Relaxed structures: P63/mmc LaSeF(0001) on R-3m Sb2Te3(0001)

2 cells of LaSeF(0001) on 2 of Sb2Te3(0001), with [2-1-10] along [1-210]; the film is strained by +1.8% and +1.8% in the plane and −1.4% along its normal. The learned potential PET-MAD placed the film on the substrate, for up to three pairs of terminations. DFT then relaxed up to 6 Å on each side of the interface, with the rest of the substrate held and the rest of the film rigid, and the same atoms of each slab alone.

The interface (10 F, 10 La, 12 Sb, 10 Se and 18 Te atoms), relaxed in r2SCAN+rVV10:
60
Lattice="4.2821 0 0 0 7.4168 0 0 0 64.8" pbc="T T F"
Te 0.005 0 6.597
Te 2.146 3.709 6.597
Sb 2.145 1.239 8.288
Sb 0.004 4.948 8.288
Te 0.002 2.474 10.261
Te 2.143 6.183 10.261
Sb 0 0 12.228
Sb 2.141 3.708 12.228
Te 2.141 1.236 13.929
Te 0 4.944 13.929
Te 0 2.472 16.958
Te 2.141 6.181 16.958
Sb 0 0 18.659
Sb 2.141 3.708 18.659
Te 2.141 1.236 20.633
Te 0 4.944 20.633
Sb 0 2.472 22.607
Sb 2.141 6.181 22.607
Te 0 0 24.308
Te 2.141 3.708 24.308
Te 2.141 1.236 27.337
Te 0 4.944 27.337
Sb 0 2.472 29.038
Sb 2.141 6.181 29.038
Te 2.138 3.692 31.021
Te 0 7.408 31.026
Sb 0.007 4.95 32.931
Sb 2.141 1.219 33.066
Te 0.004 2.494 34.684
Te 2.135 6.128 34.692
F 2.189 1.081 36.817
La 0.05 0.607 37.798
Se 2.191 6.555 39.339
Se 0.05 2.838 39.428
F 0.051 0.323 41.383
La 2.192 1.613 41.421
F 2.192 4.091 41.404
La 0.051 5.289 41.396
Se 0.051 2.829 43.434
Se 2.192 6.538 43.434
La 0.051 0.357 45.454
F 2.192 1.593 45.454
La 2.192 4.066 45.454
F 0.051 5.302 45.454
Se 0.051 2.829 47.473
Se 2.192 6.538 47.473
F 0.051 0.357 49.492
La 2.192 1.593 49.492
F 2.192 4.066 49.492
La 0.051 5.302 49.492
Se 0.051 2.829 51.512
Se 2.192 6.538 51.512
La 0.055 0.348 53.523
F 2.194 1.625 53.51
F 0.053 5.271 53.55
La 2.195 4.076 53.56
Se 2.188 6.556 55.514
Se 0.052 2.765 55.597
La 2.193 1.337 57.17
F 0.057 1.019 58.238

The strained slab of P63/mmc LaSeF(0001) alone (10 F, 10 La and 10 Se atoms), relaxed in r2SCAN+rVV10:
30
Lattice="4.2821 0 0 0 7.4168 0 0 0 34.56" pbc="T T F"
F 2.194 0.859 6.478
La 0.052 0.567 7.579
Se 0.051 2.785 9.225
Se 2.193 6.558 9.155
F 0.051 0.287 11.215
La 2.192 1.577 11.24
F 2.192 4.063 11.205
La 0.051 5.258 11.218
Se 0.05 2.795 13.243
Se 2.191 6.503 13.243
La 0.05 0.322 15.262
F 2.191 1.558 15.262
La 2.191 4.031 15.262
F 0.05 5.267 15.262
Se 0.05 2.795 17.281
Se 2.191 6.503 17.281
F 0.05 0.322 19.301
La 2.191 1.558 19.301
F 2.191 4.031 19.301
La 0.05 5.267 19.301
Se 0.05 2.795 21.32
Se 2.191 6.503 21.32
La 0.054 0.313 23.332
F 2.192 1.591 23.319
La 2.194 4.041 23.368
F 0.052 5.236 23.358
Se 2.187 6.521 25.323
Se 0.051 2.73 25.405
La 2.192 1.302 26.979
F 0.056 0.984 28.046

The interface (10 F, 10 La, 12 Sb, 10 Se and 18 Te atoms), relaxed in r2SCAN+rVV10:
60
Lattice="4.2821 0 0 0 7.4168 0 0 0 64" pbc="T T F"
Te 0.005 0 6.966
Te 2.146 3.709 6.966
Sb 2.145 1.239 8.657
Sb 0.004 4.948 8.657
Te 0.002 2.474 10.629
Te 2.143 6.183 10.629
Sb 0 0 12.597
Sb 2.141 3.708 12.597
Te 2.141 1.236 14.298
Te 0 4.944 14.298
Te 0 2.472 17.327
Te 2.141 6.181 17.327
Sb 0 0 19.028
Sb 2.141 3.708 19.028
Te 2.141 1.236 21.002
Te 0 4.944 21.002
Sb 0 2.472 22.976
Sb 2.141 6.181 22.976
Te 0 0 24.677
Te 2.141 3.708 24.677
Te 2.141 1.236 27.706
Te 0 4.944 27.706
Sb 0 2.472 29.407
Sb 2.141 6.181 29.407
Te 0.001 0.04 31.424
Te 2.142 3.67 31.352
Sb 2.142 1.246 33.376
Sb 0 4.908 33.383
Te 2.142 6.075 35.045
Te 0.001 2.565 35.114
Se 0.007 0.044 37.368
F 0.013 4.628 38.623
La 2.148 6.252 38.951
F 2.15 1.385 39.104
La 0.009 2.36 39.205
Se 2.151 3.775 41.07
Se 0.009 7.35 41.121
La 2.151 1.231 43.125
F 0.01 2.467 43.125
La 0.01 4.94 43.125
F 2.151 6.176 43.125
Se 2.151 3.704 45.144
Se 0.01 7.412 45.144
F 2.151 1.231 47.164
La 0.01 2.467 47.164
F 0.01 4.94 47.164
La 2.151 6.176 47.164
Se 2.151 3.704 49.183
Se 0.01 7.412 49.183
La 2.151 1.231 51.202
F 0.01 2.467 51.202
La 0.01 4.94 51.202
F 2.151 6.176 51.202
Se 0.008 0.072 53.246
Se 2.148 3.631 53.197
La 2.153 6.045 55.07
F 0.012 5.072 55.182
La 0.008 2.589 55.476
F 2.161 0.887 55.774
Se 2.15 3.819 57.038

The strained slab of P63/mmc LaSeF(0001) alone (10 F, 10 La and 10 Se atoms), relaxed in r2SCAN+rVV10:
30
Lattice="4.2821 0 0 0 7.4168 0 0 0 33.6" pbc="T T F"
Se 0.023 0.09 6.927
F 0.001 4.597 8.195
La 2.165 6.318 8.54
F 2.16 1.387 8.767
La 0.018 2.359 8.874
Se 2.155 3.798 10.705
Se 0.017 7.349 10.759
La 2.155 1.235 12.764
F 0.014 2.471 12.764
La 0.014 4.944 12.764
F 2.155 6.18 12.764
Se 2.155 3.708 14.784
Se 0.014 7.416 14.784
F 2.155 1.235 16.803
La 0.014 2.471 16.803
F 0.014 4.944 16.803
La 2.155 6.18 16.803
Se 2.155 3.708 18.823
Se 0.014 7.416 18.823
La 2.155 1.235 20.842
F 0.014 2.471 20.842
La 0.014 4.944 20.842
F 2.155 6.18 20.842
Se 2.152 3.635 22.837
Se 0.012 0.077 22.886
La 2.157 6.05 24.71
F 0.016 5.076 24.821
La 0.013 2.593 25.116
F 2.165 0.891 25.414
Se 2.154 3.824 26.677
